Relaxed structures: P-3m1 CaI2(0001) on P-31m PbSb2O6(11-20)

8 cells of CaI2(0001) on 3 of PbSb2O6(11-20), with [11-20] along [1-100]; the film is strained by +3.6% and +2.9% in the plane and −2.9% along its normal. The learned potential PET-MAD placed the film on the substrate, for up to three pairs of terminations. DFT then relaxed up to 6 Å on each side of the interface, with the rest of the substrate held and the rest of the film rigid, and the same atoms of each slab alone.

The interface (24 Ca, 48 I, 126 O, 21 Pb and 42 Sb atoms), relaxed in r2SCAN+rVV10:
261
Lattice="0 9.2028 0 -16.05 0 0 0 0 51.2" pbc="T T F"
O -14.265 1.717 6.78
O -8.915 1.717 6.78
O -3.565 1.717 6.78
O -14.266 7.479 6.782
O -8.916 7.479 6.782
O -3.566 7.479 6.782
O -14.752 4.598 7.33
O -9.402 4.598 7.33
O -4.053 4.598 7.33
Pb -15.584 9.198 7.611
Pb -10.234 9.198 7.611
Pb -4.884 9.198 7.611
Sb -13.623 3.071 7.897
Sb -8.273 3.071 7.897
Sb -2.923 3.071 7.897
Sb -13.623 6.126 7.897
Sb -8.273 6.126 7.897
Sb -2.922 6.126 7.897
O -12.339 4.598 8.108
O -6.989 4.598 8.108
O -1.639 4.598 8.108
O -12.29 1.905 8.875
O -6.941 1.905 8.875
O -1.591 1.905 8.875
O -12.29 7.292 8.875
O -6.941 7.292 8.875
O -1.591 7.292 8.875
O -14.555 2.875 9.622
O -9.205 2.875 9.622
O -3.855 2.875 9.622
O -14.558 6.325 9.62
O -9.208 6.325 9.62
O -3.858 6.325 9.62
O -14.433 9.201 9.779
O -9.083 9.201 9.779
O -3.733 9.201 9.779
Sb -13.347 1.546 10.513
Sb -7.997 1.546 10.513
Sb -2.647 1.546 10.513
Pb -10.769 4.601 10.488
Pb -5.419 4.601 10.488
Pb -0.069 4.601 10.488
Sb -13.348 7.654 10.511
Sb -7.998 7.654 10.511
Sb -2.648 7.654 10.511
O -12.27 9.201 11.149
O -6.92 9.201 11.149
O -1.569 9.201 11.149
O -12.249 2.847 11.554
O -6.899 2.847 11.554
O -1.549 2.847 11.554
O -12.252 6.353 11.554
O -6.902 6.353 11.554
O -1.552 6.353 11.554
O -14.481 1.746 12.17
O -9.131 1.746 12.17
O -3.781 1.746 12.17
O -14.481 7.457 12.17
O -9.131 7.457 12.17
O -3.781 7.457 12.17
O -14.481 4.601 12.537
O -9.131 4.601 12.537
O -3.781 4.601 12.537
Pb -10.7 0 13.178
Pb -5.35 0 13.178
Pb 0 0 13.178
Sb -13.375 3.068 13.178
Sb -8.025 3.068 13.178
Sb -2.675 3.068 13.178
Sb -13.375 6.135 13.178
Sb -8.025 6.135 13.178
Sb -2.675 6.135 13.178
O -12.269 4.601 13.819
O -6.919 4.601 13.819
O -1.569 4.601 13.819
O -12.269 1.746 14.186
O -6.919 1.746 14.186
O -1.569 1.746 14.186
O -12.269 7.457 14.186
O -6.919 7.457 14.186
O -1.569 7.457 14.186
O -14.481 2.856 14.827
O -9.131 2.856 14.827
O -3.781 2.856 14.827
O -14.481 6.347 14.827
O -9.131 6.347 14.827
O -3.781 6.347 14.827
O -14.481 0 15.194
O -9.131 0 15.194
O -3.781 0 15.194
Sb -13.375 1.534 15.835
Sb -8.025 1.534 15.835
Sb -2.675 1.534 15.835
Pb -10.7 4.601 15.835
Pb -5.35 4.601 15.835
Pb 0 4.601 15.835
Sb -13.375 7.669 15.835
Sb -8.025 7.669 15.835
Sb -2.675 7.669 15.835
O -12.269 0 16.475
O -6.919 0 16.475
O -1.569 0 16.475
O -12.269 2.856 16.843
O -6.919 2.856 16.843
O -1.569 2.856 16.843
O -12.269 6.347 16.843
O -6.919 6.347 16.843
O -1.569 6.347 16.843
O -14.481 1.746 17.483
O -9.131 1.746 17.483
O -3.781 1.746 17.483
O -14.481 7.457 17.483
O -9.131 7.457 17.483
O -3.781 7.457 17.483
O -14.481 4.601 17.85
O -9.131 4.601 17.85
O -3.781 4.601 17.85
Pb -10.7 0 18.491
Pb -5.35 0 18.491
Pb 0 0 18.491
Sb -13.375 3.068 18.491
Sb -8.025 3.068 18.491
Sb -2.675 3.068 18.491
Sb -13.375 6.135 18.491
Sb -8.025 6.135 18.491
Sb -2.675 6.135 18.491
O -12.269 4.601 19.132
O -6.919 4.601 19.132
O -1.569 4.601 19.132
O -12.286 1.728 19.511
O -6.973 1.704 19.498
O -1.647 1.69 19.488
O -12.277 7.456 19.533
O -6.972 7.491 19.508
O -1.647 7.516 19.485
O -14.476 2.856 20.134
O -9.167 2.853 20.124
O -3.837 2.873 20.096
O -14.463 6.329 20.15
O -9.171 6.347 20.123
O -3.836 6.339 20.096
O -3.898 0.005 20.535
O -14.466 9.184 20.542
O -9.212 9.199 20.585
Sb -8.071 1.538 21.145
Sb -2.779 1.546 21.135
Pb -16.038 4.6 21.149
Sb -2.777 7.668 21.133
Sb -13.397 1.533 21.158
Pb -10.638 4.605 21.221
Pb -5.319 4.615 21.245
Sb -13.387 7.645 21.187
Sb -8.075 7.652 21.156
O -1.706 0.006 21.831
O -12.265 9.2 21.831
O -6.987 9.2 21.841
O -1.563 2.887 21.987
O -1.563 6.331 21.99
O -6.997 2.918 22.062
O -7.019 6.269 22.081
O -12.181 2.768 22.185
O -12.175 6.437 22.255
O -14.499 1.839 22.77
O -9.186 1.78 22.799
O -3.822 1.953 22.764
O -3.826 7.265 22.759
O -14.49 7.356 22.804
O -9.193 7.427 22.808
O -14.51 4.584 23.317
O -9.126 4.59 23.354
Pb -10.611 0.024 23.548
O -3.755 4.61 23.572
Sb -2.454 3.084 23.729
Sb -2.459 6.138 23.731
Sb -13.305 3.069 23.785
Sb -7.888 3.06 23.828
Sb -13.332 6.1 23.836
Pb -5.623 0.005 23.928
Pb -0.398 0.005 23.944
Sb -7.912 6.156 23.862
O -1.309 4.614 24.218
O -12.19 4.58 24.377
O -6.833 4.606 24.424
O -6.996 1.668 24.686
O -6.97 7.55 24.671
O -1.74 1.713 24.754
O -1.755 7.515 24.757
O -12.941 1.919 25.196
O -13.163 7.106 25.381
I -9.737 6.65 26.284
I -9.735 2.394 26.373
I -15.287 4.38 26.808
I -15.37 0.082 27.056
Ca -13.089 2.231 27.354
Ca -13.5 6.827 27.537
I -5.988 9.137 27.509
I -6.131 4.518 27.58
I -2.674 2.26 27.801
I -2.61 6.775 27.793
Ca -8.901 9.118 28.331
Ca -8.994 4.534 28.639
I -11.855 9.091 29.13
I -11.98 4.547 29.303
Ca -1.153 4.486 29.382
Ca -5.194 2.254 29.515
Ca -5.167 6.794 29.472
Ca -1.261 9.145 29.456
I -15.428 6.826 30.44
I -8.208 2.133 30.499
I -8.179 6.919 30.491
I -15.654 2.208 30.733
I -3.843 4.534 31.176
I -3.923 9.113 31.173
I -10.591 2.222 34.241
I -2.566 2.222 34.241
I -14.604 4.523 34.241
I -6.579 4.523 34.241
I -10.591 6.824 34.241
I -2.566 6.824 34.241
I -14.604 9.124 34.241
I -6.579 9.124 34.241
Ca -13.262 2.222 35.96
Ca -5.237 2.222 35.96
Ca -9.25 4.522 35.96
Ca -1.225 4.522 35.96
Ca -13.262 6.823 35.96
Ca -5.237 6.823 35.96
Ca -9.25 9.124 35.96
Ca -1.225 9.124 35.96
I -15.935 2.222 37.675
I -7.91 2.222 37.675
I -11.922 4.523 37.675
I -3.897 4.523 37.675
I -15.935 6.824 37.675
I -7.91 6.824 37.675
I -11.922 9.124 37.675
I -3.897 9.124 37.675
I -10.576 2.221 41.016
I -2.551 2.221 41.016
I -14.588 4.522 41.016
I -6.564 4.522 41.016
I -10.576 6.822 41.016
I -2.551 6.822 41.016
I -14.588 9.123 41.016
I -6.564 9.123 41.016
Ca -13.245 2.218 42.725
Ca -5.22 2.218 42.725
Ca -9.233 4.519 42.725
Ca -1.208 4.519 42.725
Ca -13.245 6.82 42.725
Ca -5.22 6.82 42.725
Ca -9.233 9.12 42.725
Ca -1.208 9.12 42.725
I -15.915 2.221 44.42
I -7.89 2.221 44.42
I -11.903 4.521 44.42
I -3.878 4.521 44.42
I -15.915 6.822 44.42
I -7.89 6.822 44.42
I -11.903 9.123 44.42
I -3.878 9.123 44.42

The strained slab of P-3m1 CaI2(0001) alone (24 Ca and 48 I atoms), relaxed in r2SCAN+rVV10:
72
Lattice="0 9.2028 0 -16.05 0 0 0 0 30.24" pbc="T T F"
I -10.64 2.219 6.665
I -2.616 2.22 6.668
I -14.654 4.521 6.669
I -6.628 4.522 6.665
I -10.64 6.82 6.666
I -2.614 6.823 6.666
I -14.652 9.121 6.665
I -6.625 9.117 6.669
Ca -13.31 2.219 8.368
Ca -5.286 2.22 8.368
Ca -9.297 4.518 8.369
Ca -1.276 4.521 8.37
Ca -13.311 6.821 8.37
Ca -5.287 6.824 8.37
Ca -9.299 9.119 8.37
Ca -1.272 9.12 8.369
I -15.982 2.221 10.077
I -7.957 2.217 10.077
I -11.968 4.521 10.075
I -3.947 4.521 10.08
I -15.981 6.821 10.078
I -7.958 6.82 10.08
I -11.968 9.122 10.077
I -3.943 9.125 10.077
I -10.626 2.218 13.396
I -2.601 2.218 13.396
I -14.638 4.519 13.396
I -6.613 4.519 13.396
I -10.626 6.819 13.396
I -2.601 6.819 13.396
I -14.638 9.12 13.396
I -6.613 9.12 13.396
Ca -13.297 2.217 15.115
Ca -5.272 2.217 15.115
Ca -9.284 4.518 15.115
Ca -1.259 4.518 15.115
Ca -13.297 6.819 15.115
Ca -5.272 6.819 15.115
Ca -9.284 9.12 15.115
Ca -1.259 9.12 15.115
I -15.97 2.218 16.831
I -7.945 2.218 16.831
I -11.957 4.519 16.831
I -3.932 4.519 16.831
I -15.97 6.82 16.831
I -7.945 6.82 16.831
I -11.957 9.12 16.831
I -3.932 9.12 16.831
I -10.611 2.217 20.172
I -2.586 2.217 20.172
I -14.623 4.517 20.172
I -6.598 4.517 20.172
I -10.611 6.818 20.172
I -2.586 6.818 20.172
I -14.623 9.119 20.172
I -6.598 9.119 20.172
Ca -13.28 2.214 21.88
Ca -5.255 2.214 21.88
Ca -9.268 4.515 21.88
Ca -1.242 4.515 21.88
Ca -13.28 6.816 21.88
Ca -5.255 6.816 21.88
Ca -9.268 9.116 21.88
Ca -1.242 9.116 21.88
I -15.95 2.216 23.575
I -7.925 2.216 23.575
I -11.938 4.517 23.575
I -3.913 4.517 23.575
I -15.95 6.818 23.575
I -7.925 6.818 23.575
I -11.938 9.118 23.575
I -3.913 9.118 23.575
